Relaxed structures from a DFT study of interstitial Al at the Lomer edge dislocation in Si (Fd-3m)

They can include metastable forms and reference structures, such as a clean host or a free molecule. Learned potentials proposed many of the starting structures, and made any amorphous part.

The defect in the dipole's cell (AlSi560, charge +3), relaxed in r2SCAN:
561
Lattice="19.118 -19.3038 -1.9265 19.1181 19.3038 1.9234 0 0 15.3992" pbc="T T T"
Si 19.202 -17.25 -0.002
Si 21.215 -15.865 -0.004
Si 17.393 -15.84 -0.003
Si 15.895 -11.678 -0.006
Si 19.629 -11.737 -0.005
Si 23.468 -11.733 -0.005
Si 12.127 -11.553 -0.004
Si 25.448 -10.371 -0.004
Si 10.196 -10.286 -0.003
Si 14.053 -10.288 -0.005
Si 17.784 -10.316 -0.007
Si 21.552 -10.343 -0.005
Si 8.268 -6.466 -0.003
Si 12.11 -6.466 -0.004
Si 15.821 -6.302 -0.006
Si 19.528 -6.188 -0.006
Si 23.396 -6.165 -0.006
Si 27.342 -6.055 0.001
Si 31.285 -6.056 0.001
Si 10.19 -5.23 -0.003
Si 6.485 -5.014 -0.002
Si 13.896 -5.013 -0.005
Si 17.579 -4.806 -0.005
Si 21.396 -4.802 -0.004
Si 25.292 -4.742 -0.001
Si 33.333 -4.743 0
Si 29.314 -4.62 0.023
Si 8.998 -1.237 -0.003
Si 11.378 -1.237 -0.003
Si 5.41 -0.759 -0.002
Si 14.968 -0.759 -0.004
Si 1.54 -0.707 -0.001
Si 18.843 -0.707 -0.004
Si 22.722 -0.669 -0.001
Si 35.905 -0.669 -0.001
Si 26.668 -0.541 0.011
Si 31.965 -0.541 0.013
Si 18.847 -18.592 1.922
Si 17.584 -14.484 1.922
Si 21.397 -14.495 1.921
Si 19.534 -13.104 1.921
Si 23.395 -13.134 1.921
Si 15.835 -12.984 1.924
Si 10.191 -9.006 1.921
Si 14.049 -9.004 1.919
Si 17.783 -8.977 1.917
Si 21.551 -8.952 1.919
Si 25.445 -8.939 1.922
Si 29.312 -8.932 1.921
Si 8.259 -7.739 1.922
Si 12.127 -7.739 1.921
Si 15.896 -7.614 1.919
Si 19.629 -7.556 1.919
Si 23.471 -7.567 1.92
Si 27.372 -7.494 1.927
Si 10.187 -3.987 1.922
Si 6.581 -3.715 1.923
Si 13.794 -3.714 1.92
Si 17.379 -3.452 1.919
Si 21.211 -3.433 1.92
Si 25.163 -3.342 1.92
Si 33.465 -3.343 1.922
Si 29.315 -3.122 1.922
Si 8.501 -2.469 1.922
Si 11.875 -2.469 1.922
Si 4.983 -2.09 1.923
Si 15.397 -2.088 1.921
Si 19.198 -2.047 1.922
Si 23.059 -2.021 1.923
Si 35.568 -2.021 1.923
Si 27.065 -1.901 1.928
Si 31.564 -1.901 1.929
Si 7.938 1.9 1.922
Si 12.442 1.899 1.922
Si 3.94 2.023 1.923
Si 16.444 2.022 1.922
Si 20.304 2.052 1.923
Si 24.104 2.098 1.927
Si 34.527 2.101 1.926
Si 10.19 3.115 1.922
Si 6.042 3.347 1.922
Si 14.34 3.344 1.923
Si 18.291 3.436 1.924
Si 22.12 3.46 1.925
Si 25.688 3.738 1.932
Si 32.943 3.739 1.929
Si 29.316 4.002 1.93
Si 8.256 7.482 1.922
Si 12.13 7.482 1.922
Si 16.036 7.568 1.923
Si 19.875 7.563 1.924
Si 23.61 7.623 1.921
Si 27.379 7.751 1.92
Si 10.193 8.924 1.923
Si 14.056 8.931 1.923
Si 17.952 8.957 1.923
Si 21.721 8.986 1.922
Si 25.455 9.014 1.921
Si 23.678 13 1.922
Si 16.111 13.137 1.921
Si 19.974 13.113 1.922
Si 18.109 14.5 1.923
Si 21.923 14.494 1.922
Si 27.612 2.506 1.979
Si 31.019 2.506 1.978
Si 19.202 -17.25 3.846
Si 21.215 -15.865 3.845
Si 17.391 -15.842 3.846
Si 15.902 -11.67 3.845
Si 19.631 -11.736 3.845
Si 23.468 -11.733 3.846
Si 12.129 -11.547 3.846
Si 25.447 -10.371 3.847
Si 10.196 -10.283 3.847
Si 14.056 -10.285 3.846
Si 17.789 -10.31 3.845
Si 21.553 -10.342 3.845
Si 8.268 -6.467 3.847
Si 12.11 -6.467 3.846
Si 15.821 -6.303 3.844
Si 19.527 -6.189 3.844
Si 23.396 -6.165 3.844
Si 27.35 -6.039 3.846
Si 31.276 -6.04 3.846
Si 10.19 -5.23 3.847
Si 6.485 -5.015 3.848
Si 13.896 -5.014 3.845
Si 17.579 -4.807 3.845
Si 21.396 -4.803 3.845
Si 25.291 -4.741 3.845
Si 33.335 -4.742 3.847
Si 29.313 -4.58 3.849
Si 8.998 -1.237 3.847
Si 11.378 -1.237 3.847
Si 5.411 -0.76 3.848
Si 14.967 -0.759 3.845
Si 1.542 -0.707 3.848
Si 18.841 -0.707 3.846
Si 22.721 -0.668 3.846
Si 35.906 -0.668 3.846
Si 26.664 -0.548 3.849
Si 31.967 -0.547 3.85
Si 7.541 0.553 3.847
Si 12.837 0.551 3.847
Si 3.601 0.672 3.848
Si 16.783 0.671 3.848
Si 20.662 0.71 3.848
Si 24.534 0.763 3.848
Si 34.098 0.765 3.847
Si 10.191 4.574 3.847
Si 6.169 4.743 3.847
Si 14.215 4.741 3.848
Si 18.107 4.806 3.848
Si 21.922 4.815 3.849
Si 8.23 6.037 3.847
Si 12.153 6.036 3.847
Si 16.107 6.167 3.848
Si 19.973 6.195 3.849
Si 27.391 6.481 3.848
Si 31.24 6.482 3.847
Si 17.954 10.349 3.847
Si 21.719 10.324 3.846
Si 25.452 10.299 3.845
Si 14.06 10.363 3.849
Si 16.035 11.734 3.848
Si 19.875 11.746 3.847
Si 23.608 11.687 3.847
Si 22.119 15.849 3.848
Si 18.293 15.869 3.848
Si 20.306 17.255 3.847
Si 28.127 1.236 3.864
Si 30.505 1.237 3.864
Si 25.6 5.035 3.855
Si 33.027 5.036 3.853
Si 29.315 5.252 3.851
Si 23.674 6.319 3.852
Si 12.134 11.81 3.853
Si 18.847 -18.592 5.771
Si 17.584 -14.484 5.769
Si 21.396 -14.496 5.77
Si 19.534 -13.104 5.77
Si 23.395 -13.135 5.77
Si 15.835 -12.984 5.767
Si 10.191 -9.006 5.772
Si 14.05 -9.004 5.771
Si 17.783 -8.977 5.771
Si 21.551 -8.951 5.77
Si 25.448 -8.935 5.77
Si 29.312 -8.929 5.77
Si 8.259 -7.739 5.774
Si 12.127 -7.739 5.772
Si 15.896 -7.614 5.771
Si 19.629 -7.556 5.771
Si 23.471 -7.566 5.77
Si 27.375 -7.486 5.77
Si 10.188 -3.987 5.772
Si 6.581 -3.715 5.773
Si 13.794 -3.715 5.77
Si 17.378 -3.452 5.769
Si 21.211 -3.432 5.769
Si 25.162 -3.344 5.77
Si 33.465 -3.345 5.771
Si 29.315 -3.115 5.77
Si 8.501 -2.469 5.772
Si 11.875 -2.469 5.772
Si 4.983 -2.09 5.773
Si 15.396 -2.088 5.771
Si 19.198 -2.047 5.771
Si 23.059 -2.02 5.771
Si 35.567 -2.021 5.77
Si 27.061 -1.901 5.77
Si 31.568 -1.901 5.771
Si 7.938 1.9 5.772
Si 12.442 1.899 5.772
Si 3.94 2.024 5.772
Si 16.443 2.022 5.772
Si 20.304 2.051 5.771
Si 24.104 2.096 5.771
Si 34.525 2.099 5.77
Si 27.625 2.484 5.771
Si 31.005 2.485 5.772
Si 10.19 3.115 5.772
Si 6.042 3.347 5.771
Si 14.34 3.344 5.773
Si 18.291 3.435 5.773
Si 22.121 3.459 5.773
Si 25.702 3.724 5.772
Si 32.93 3.725 5.77
Si 29.315 3.998 5.77
Si 8.256 7.483 5.772
Si 12.13 7.482 5.772
Si 16.036 7.569 5.773
Si 19.874 7.564 5.773
Si 23.602 7.633 5.772
Si 27.377 7.756 5.771
Si 10.193 8.924 5.773
Si 14.057 8.931 5.774
Si 17.951 8.958 5.773
Si 21.715 8.992 5.774
Si 25.453 9.018 5.772
Si 23.678 12.999 5.773
Si 16.111 13.137 5.772
Si 19.975 13.112 5.773
Si 18.109 14.499 5.773
Si 21.924 14.494 5.773
Si 19.202 -17.25 7.695
Si 21.215 -15.865 7.695
Si 17.393 -15.84 7.694
Si 15.895 -11.678 7.697
Si 19.63 -11.737 7.694
Si 23.467 -11.733 7.694
Si 12.127 -11.552 7.696
Si 25.447 -10.371 7.693
Si 10.196 -10.286 7.697
Si 14.053 -10.288 7.696
Si 17.784 -10.316 7.696
Si 21.552 -10.342 7.695
Si 8.268 -6.466 7.698
Si 12.11 -6.466 7.696
Si 15.821 -6.302 7.695
Si 19.528 -6.188 7.694
Si 23.396 -6.165 7.695
Si 27.35 -6.039 7.695
Si 31.276 -6.04 7.695
Si 10.19 -5.23 7.697
Si 6.485 -5.014 7.699
Si 13.896 -5.013 7.696
Si 17.579 -4.806 7.695
Si 21.396 -4.802 7.695
Si 25.291 -4.741 7.694
Si 33.335 -4.743 7.695
Si 29.313 -4.58 7.692
Si 8.998 -1.237 7.696
Si 11.378 -1.237 7.697
Si 5.41 -0.76 7.698
Si 14.967 -0.759 7.695
Si 1.542 -0.707 7.698
Si 18.841 -0.706 7.695
Si 22.72 -0.668 7.694
Si 35.906 -0.668 7.694
Si 26.664 -0.547 7.691
Si 31.966 -0.547 7.692
Si 7.541 0.552 7.697
Si 12.837 0.551 7.697
Si 3.6 0.672 7.697
Si 16.783 0.671 7.697
Si 20.662 0.71 7.697
Si 24.534 0.764 7.695
Si 34.097 0.765 7.693
Si 28.127 1.237 7.679
Si 30.504 1.237 7.679
Si 10.191 4.574 7.697
Si 6.169 4.743 7.696
Si 14.215 4.741 7.697
Si 18.107 4.805 7.697
Si 21.923 4.816 7.696
Si 25.6 5.035 7.688
Si 33.026 5.036 7.686
Si 29.314 5.251 7.69
Si 8.23 6.037 7.697
Si 12.153 6.035 7.697
Si 16.108 6.166 7.697
Si 19.973 6.196 7.698
Si 23.674 6.319 7.694
Si 27.391 6.481 7.694
Si 31.239 6.481 7.693
Si 17.953 10.349 7.698
Si 21.719 10.324 7.7
Si 25.451 10.299 7.698
Si 14.058 10.367 7.697
Si 16.035 11.735 7.697
Si 19.875 11.746 7.699
Si 23.608 11.687 7.699
Si 12.13 11.817 7.697
Si 22.119 15.849 7.697
Si 18.293 15.869 7.697
Si 20.305 17.255 7.696
Si 18.846 -18.59 9.62
Si 17.583 -14.485 9.619
Si 21.396 -14.496 9.62
Si 19.533 -13.104 9.619
Si 23.395 -13.134 9.619
Si 15.828 -12.992 9.622
Si 10.191 -9.007 9.621
Si 14.049 -9.005 9.621
Si 17.783 -8.978 9.619
Si 21.551 -8.952 9.62
Si 25.445 -8.939 9.618
Si 29.312 -8.932 9.619
Si 8.26 -7.74 9.623
Si 12.127 -7.74 9.622
Si 15.895 -7.615 9.62
Si 19.628 -7.556 9.619
Si 23.47 -7.567 9.62
Si 27.372 -7.494 9.614
Si 10.188 -3.986 9.622
Si 6.581 -3.714 9.623
Si 13.794 -3.714 9.62
Si 17.379 -3.452 9.619
Si 21.211 -3.433 9.619
Si 25.162 -3.342 9.619
Si 33.464 -3.343 9.62
Si 29.315 -3.122 9.619
Si 8.501 -2.469 9.622
Si 11.875 -2.468 9.622
Si 4.983 -2.09 9.623
Si 15.397 -2.088 9.621
Si 19.198 -2.047 9.621
Si 23.059 -2.02 9.618
Si 35.567 -2.02 9.618
Si 27.064 -1.901 9.612
Si 31.563 -1.902 9.612
Si 7.938 1.9 9.621
Si 12.442 1.899 9.621
Si 3.939 2.023 9.622
Si 16.444 2.022 9.622
Si 20.304 2.052 9.62
Si 24.104 2.098 9.616
Si 34.526 2.101 9.614
Si 27.611 2.505 9.566
Si 31.019 2.505 9.567
Si 10.189 3.115 9.622
Si 6.042 3.347 9.621
Si 14.34 3.344 9.622
Si 18.291 3.436 9.623
Si 22.12 3.46 9.622
Si 25.688 3.739 9.612
Si 32.942 3.739 9.61
Si 29.315 4.002 9.611
Si 8.256 7.483 9.621
Si 12.13 7.482 9.621
Si 16.037 7.568 9.621
Si 19.875 7.563 9.623
Si 23.609 7.624 9.624
Si 27.378 7.751 9.621
Si 10.193 8.924 9.62
Si 14.057 8.931 9.62
Si 17.952 8.958 9.623
Si 21.721 8.986 9.625
Si 25.455 9.015 9.623
Si 23.678 13 9.623
Si 16.11 13.137 9.623
Si 19.974 13.113 9.623
Si 18.108 14.5 9.622
Si 21.923 14.494 9.623
Si 19.2 -17.251 11.546
Si 21.214 -15.865 11.545
Si 17.393 -15.838 11.545
Si 15.896 -11.677 11.545
Si 19.629 -11.738 11.545
Si 23.468 -11.733 11.544
Si 12.126 -11.554 11.546
Si 25.447 -10.371 11.544
Si 10.196 -10.286 11.547
Si 14.053 -10.289 11.545
Si 17.785 -10.315 11.544
Si 21.552 -10.343 11.544
Si 8.268 -6.466 11.547
Si 12.11 -6.466 11.546
Si 15.821 -6.302 11.544
Si 19.528 -6.189 11.544
Si 23.396 -6.165 11.546
Si 27.342 -6.055 11.54
Si 31.285 -6.056 11.54
Si 10.19 -5.23 11.547
Si 6.485 -5.014 11.548
Si 13.896 -5.013 11.545
Si 17.58 -4.806 11.544
Si 21.396 -4.802 11.544
Si 25.293 -4.742 11.541
Si 33.333 -4.743 11.542
Si 29.314 -4.621 11.518
Si 8.998 -1.236 11.546
Si 11.378 -1.237 11.547
Si 5.41 -0.759 11.547
Si 14.968 -0.759 11.545
Si 1.54 -0.707 11.547
Si 18.843 -0.706 11.545
Si 22.722 -0.669 11.542
Si 35.904 -0.669 11.542
Si 26.666 -0.541 11.528
Si 31.964 -0.541 11.528
Si 7.541 0.553 11.546
Si 12.838 0.552 11.547
Si 3.6 0.673 11.547
Si 16.784 0.671 11.547
Si 20.663 0.712 11.546
Si 24.528 0.772 11.544
Si 34.103 0.775 11.543
Si 28.114 1.279 11.497
Si 30.518 1.279 11.498
Si 10.191 4.574 11.546
Si 6.168 4.743 11.546
Si 14.215 4.741 11.547
Si 18.108 4.805 11.547
Si 21.924 4.815 11.546
Si 25.611 5.023 11.547
Si 33.016 5.025 11.544
Si 29.315 5.238 11.541
Si 8.23 6.037 11.546
Si 12.153 6.036 11.546
Si 16.108 6.167 11.547
Si 19.974 6.195 11.548
Si 27.395 6.475 11.546
Si 31.235 6.476 11.544
Si 17.954 10.349 11.548
Si 21.72 10.323 11.549
Si 25.452 10.298 11.547
Si 14.06 10.363 11.544
Si 16.035 11.734 11.547
Si 19.875 11.745 11.548
Si 23.608 11.687 11.548
Si 12.134 11.809 11.54
Si 22.118 15.85 11.547
Si 18.292 15.87 11.547
Si 20.305 17.256 11.546
Si 23.683 6.31 11.55
Si 18.846 -18.59 13.472
Si 17.583 -14.485 13.471
Si 21.396 -14.496 13.47
Si 19.532 -13.105 13.47
Si 23.395 -13.134 13.469
Si 15.828 -12.992 13.468
Si 10.191 -9.006 13.471
Si 14.049 -9.005 13.469
Si 17.783 -8.978 13.468
Si 21.551 -8.952 13.469
Si 25.446 -8.939 13.47
Si 29.312 -8.933 13.47
Si 8.26 -7.74 13.472
Si 12.127 -7.74 13.471
Si 15.896 -7.615 13.469
Si 19.629 -7.556 13.469
Si 23.471 -7.568 13.469
Si 27.374 -7.493 13.47
Si 10.188 -3.986 13.471
Si 6.581 -3.714 13.473
Si 13.795 -3.714 13.469
Si 17.379 -3.452 13.468
Si 21.211 -3.434 13.469
Si 33.474 -3.351 13.471
Si 25.151 -3.349 13.47
Si 29.314 -3.222 13.47
Si 8.501 -2.469 13.471
Si 11.876 -2.468 13.472
Si 4.983 -2.089 13.472
Si 15.397 -2.088 13.471
Si 19.199 -2.046 13.471
Si 23.055 -2.014 13.47
Si 35.57 -2.014 13.47
Si 27.081 -1.905 13.469
Si 31.545 -1.902 13.47
Al 29.319 -0.225 13.475
Si 7.937 1.9 13.471
Si 12.443 1.899 13.471
Si 3.939 2.024 13.472
Si 16.445 2.022 13.472
Si 20.306 2.051 13.471
Si 24.101 2.096 13.471
Si 34.528 2.1 13.469
Si 27.633 2.472 13.471
Si 31 2.474 13.471
Si 10.19 3.115 13.471
Si 6.042 3.347 13.471
Si 14.34 3.345 13.472
Si 18.292 3.435 13.473
Si 22.119 3.462 13.473
Si 25.703 3.717 13.472
Si 32.929 3.72 13.469
Si 29.316 3.994 13.469
Si 8.256 7.482 13.471
Si 12.13 7.482 13.471
Si 16.037 7.568 13.472
Si 19.876 7.563 13.473
Si 23.609 7.625 13.472
Si 27.38 7.749 13.47
Si 10.193 8.923 13.47
Si 14.056 8.931 13.471
Si 17.953 8.957 13.473
Si 21.72 8.986 13.473
Si 25.456 9.013 13.472
Si 23.678 13 13.472
Si 16.111 13.137 13.473
Si 19.975 13.112 13.473
Si 18.109 14.5 13.472
Si 21.923 14.494 13.472
Si 7.541 0.553 15.396
Si 12.838 0.551 15.396
Si 3.6 0.673 15.397
Si 16.784 0.671 15.397
Si 20.663 0.712 15.398
Si 24.528 0.772 15.398
Si 34.105 0.775 15.396
Si 28.114 1.281 15.446
Si 30.52 1.28 15.445
Si 10.192 4.574 15.396
Si 6.169 4.743 15.396
Si 14.215 4.741 15.397
Si 18.108 4.805 15.398
Si 21.924 4.815 15.398
Si 25.611 5.023 15.395
Si 33.016 5.025 15.394
Si 29.314 5.237 15.398
Si 8.23 6.037 15.396
Si 12.153 6.036 15.396
Si 16.108 6.167 15.397
Si 19.974 6.195 15.399
Si 23.682 6.31 15.395
Si 27.396 6.475 15.395
Si 31.235 6.476 15.394
Si 17.954 10.348 15.397
Si 21.72 10.323 15.398
Si 25.452 10.298 15.395
Si 14.06 10.364 15.396
Si 16.035 11.733 15.397
Si 19.875 11.745 15.397
Si 23.608 11.687 15.397
Si 12.132 11.81 15.396
Si 22.118 15.849 15.397
Si 18.292 15.869 15.396
Si 20.305 17.256 15.396
